Relaxed surfaces of AlGaNi2 (P4/mmm)

Miller indices refer to the conventional cell with roughly a = 2.9 Å, c = 5.7 Å. A slab's termination, or an adsorbate's site, needn't be the most stable one. Unless it was free, the lattice is the bulk crystal's, which may come from another functional.

A (110) slab (4 Al, 4 Ga and 8 Ni atoms), relaxed in RPBE:
16
Lattice="4.1547 0 0 0 5.8283 0 0 0 20.212" pbc="T T F"
Ga 0 2.914 6.737
Al 0 0 6.982
Ni 2.077 1.459 7.075
Ni 2.077 4.369 7.075
Al 2.077 0 9.044
Ga 2.077 2.914 9.029
Ni 0 1.454 9.122
Ni 0 4.374 9.122
Ni 2.077 1.454 11.09
Ni 2.077 4.374 11.09
Al 0 0 11.168
Ga 0 2.914 11.183
Ni 0 1.459 13.137
Ni 0 4.369 13.137
Al 2.077 0 13.23
Ga 2.077 2.914 13.475

A (110) slab with H added as an adsorbate (8 Al, 8 Ga, 1 H and 16 Ni atoms), relaxed in RPBE with the first 16 atoms held:
33
Lattice="4.1547 5.8283 0 -4.1547 5.8283 0 0 0 20.212" pbc="T T F"
Ga 0 2.914 5.487
Ga 0 8.742 5.487
Al 0 0 5.732
Al 0 5.828 5.732
Ni -2.077 4.369 5.825
Ni 2.077 4.369 5.825
Ni -2.077 7.288 5.825
Ni 2.077 7.288 5.825
Ga -2.077 2.914 7.779
Ga 2.077 2.914 7.779
Al -2.077 5.828 7.794
Al 2.077 5.828 7.794
Ni 0 1.454 7.872
Ni 0 4.374 7.872
Ni 0 7.282 7.872
Ni 0 10.203 7.872
Al 0.001 0 9.883
Ga 0.004 2.892 9.948
Ni -2.073 4.379 9.851
Ni 2.081 4.374 9.853
Al 0.005 5.828 9.916
Ni -2.073 7.277 9.851
Ni 2.081 7.282 9.853
Ga 0.004 8.764 9.948
Ni -0.006 1.364 11.939
Ni -0.005 4.327 11.894
Ni -0.005 7.329 11.894
Ni -0.006 10.293 11.939
Al -2 5.828 11.951
Al 2 5.828 11.953
Ga 2.077 2.922 12.237
Ga 2.077 8.735 12.237
H -3.818 5.828 12.888

A (110) slab with CH3 added as an adsorbate (8 Al, 1 C, 8 Ga, 3 H and 16 Ni atoms), relaxed in RPBE with the first 16 atoms held:
36
Lattice="4.1547 5.8283 0 -4.1547 5.8283 0 0 0 20.212" pbc="T T F"
Ga 0 2.914 5.487
Ga 0 8.742 5.487
Al 0 0 5.732
Al 0 5.828 5.732
Ni -2.077 4.369 5.825
Ni 2.077 4.369 5.825
Ni -2.077 7.288 5.825
Ni 2.077 7.288 5.825
Ga -2.077 2.914 7.779
Ga 2.077 2.914 7.779
Al -2.077 5.828 7.794
Al 2.077 5.828 7.794
Ni 0 1.454 7.872
Ni 0 4.374 7.872
Ni 0 7.282 7.872
Ni 0 10.203 7.872
Ni 2.077 4.363 9.796
Ni 2.077 7.293 9.796
Ga -0.002 2.916 9.881
Al 0.004 5.828 9.915
Al 4.147 5.828 9.92
Ga -0.002 8.74 9.881
Ni -2.081 4.425 9.972
Ni -2.081 7.23 9.974
Ni -0.024 1.503 11.833
Ni 0.013 4.337 11.834
Ni 0.013 7.319 11.834
Ni -0.024 10.154 11.833
Al 2.074 5.828 11.935
Ga 2.07 2.951 12.16
Ga 2.07 8.706 12.159
Al -2.084 5.827 12.354
C -2.092 5.835 14.391
H -1.635 4.913 14.778
H -3.12 5.907 14.773
H -1.514 6.691 14.769

A (110) slab with CH3 added as an adsorbate (8 Al, 1 C, 8 Ga, 3 H and 16 Ni atoms), relaxed in RPBE with the first 16 atoms held:
36
Lattice="4.1547 5.8283 0 -4.1547 5.8283 0 0 0 20.212" pbc="T T F"
Ga 0 2.914 5.487
Ga 0 8.742 5.487
Al 0 0 5.732
Al 0 5.828 5.732
Ni -2.077 4.369 5.825
Ni 2.077 4.369 5.825
Ni -2.077 7.288 5.825
Ni 2.077 7.288 5.825
Ga -2.077 2.914 7.779
Ga 2.077 2.914 7.779
Al -2.077 5.828 7.794
Al 2.077 5.828 7.794
Ni 0 1.454 7.872
Ni 0 4.374 7.872
Ni 0 7.282 7.872
Ni 0 10.203 7.872
Ni -2.098 4.372 9.846
Ni -2.098 7.285 9.846
Ni 2.048 4.383 9.863
Al -0.023 5.828 9.902
Al 4.134 5.828 9.897
Ni 2.048 7.273 9.863
Ga -0.026 2.875 9.952
Ga -0.026 8.782 9.952
Ni -0.01 4.333 11.873
Al -2.002 5.828 11.915
Ni -0.01 7.323 11.873
Ni -0.022 1.35 11.968
Al 1.986 5.828 11.974
Ni -0.022 10.307 11.968
Ga 2.045 2.88 12.169
Ga 2.045 8.776 12.169
C 3.457 5.828 13.692
H -0.169 0.89 14.083
H -0.169 10.767 14.083
H 2.467 5.828 14.189

A (110) slab with CH3 added as an adsorbate (8 Al, 1 C, 8 Ga, 3 H and 16 Ni atoms), relaxed in RPBE with the first 16 atoms held:
36
Lattice="4.1547 5.8283 0 -4.1547 5.8283 0 0 0 20.212" pbc="T T F"
Ga 0 2.914 5.487
Ga 0 8.742 5.487
Al 0 0 5.732
Al 0 5.828 5.732
Ni -2.077 4.369 5.825
Ni 2.077 4.369 5.825
Ni -2.077 7.288 5.825
Ni 2.077 7.288 5.825
Ga -2.077 2.914 7.779
Ga 2.077 2.914 7.779
Al -2.077 5.828 7.794
Al 2.077 5.828 7.794
Ni 0 1.454 7.872
Ni 0 4.374 7.872
Ni 0 7.282 7.872
Ni 0 10.203 7.872
Ni 2.102 4.377 9.797
Ni 2.132 7.287 9.838
Ni -2.035 4.406 9.907
Al -4.113 5.843 9.926
Al 0.043 5.83 9.903
Ni -2.036 7.265 9.907
Ga 0.049 8.736 9.869
Ga 0.036 2.881 9.976
Ni 0.074 7.323 11.839
Ni 0.043 10.13 11.809
Ni 0.04 4.398 11.875
Al 2.095 5.821 11.924
Ni 0.094 1.385 12.026
Al -1.981 5.849 12.111
Ga -2.015 8.817 12.091
Ga -1.998 2.894 12.188
C -3.053 6.293 13.913
H 0.25 1.156 14.102
H -3.345 5.326 14.342
H -2.206 6.71 14.481

A (110) slab (8 Al, 8 Ga and 16 Ni atoms), relaxed in RPBE with the first 16 atoms held:
32
Lattice="4.1547 5.8283 0 -4.1547 5.8283 0 0 0 20.212" pbc="T T F"
Ga 0 2.914 5.487
Ga 0 8.742 5.487
Al 0 0 5.732
Al 0 5.828 5.732
Ni -2.077 4.369 5.825
Ni 2.077 4.369 5.825
Ni -2.077 7.288 5.825
Ni 2.077 7.288 5.825
Ga -2.077 2.914 7.779
Ga 2.077 2.914 7.779
Al -2.077 5.828 7.794
Al 2.077 5.828 7.794
Ni 0 1.454 7.872
Ni 0 4.374 7.872
Ni 0 7.282 7.872
Ni 0 10.203 7.872
Ni -2.078 4.373 9.84
Ni 2.077 4.373 9.84
Ni -2.078 7.284 9.84
Ni 2.077 7.284 9.84
Al -0.001 0 9.921
Ga -0.001 2.914 9.935
Al -0.001 5.828 9.921
Ga -0.001 8.742 9.935
Ni -0.001 1.462 11.896
Ni -0.001 4.366 11.896
Ni -0.001 7.29 11.896
Ni -0.001 10.194 11.896
Al -2.079 5.828 11.98
Al 2.076 5.828 11.98
Ga 2.076 2.914 12.242
Ga 2.076 8.742 12.242
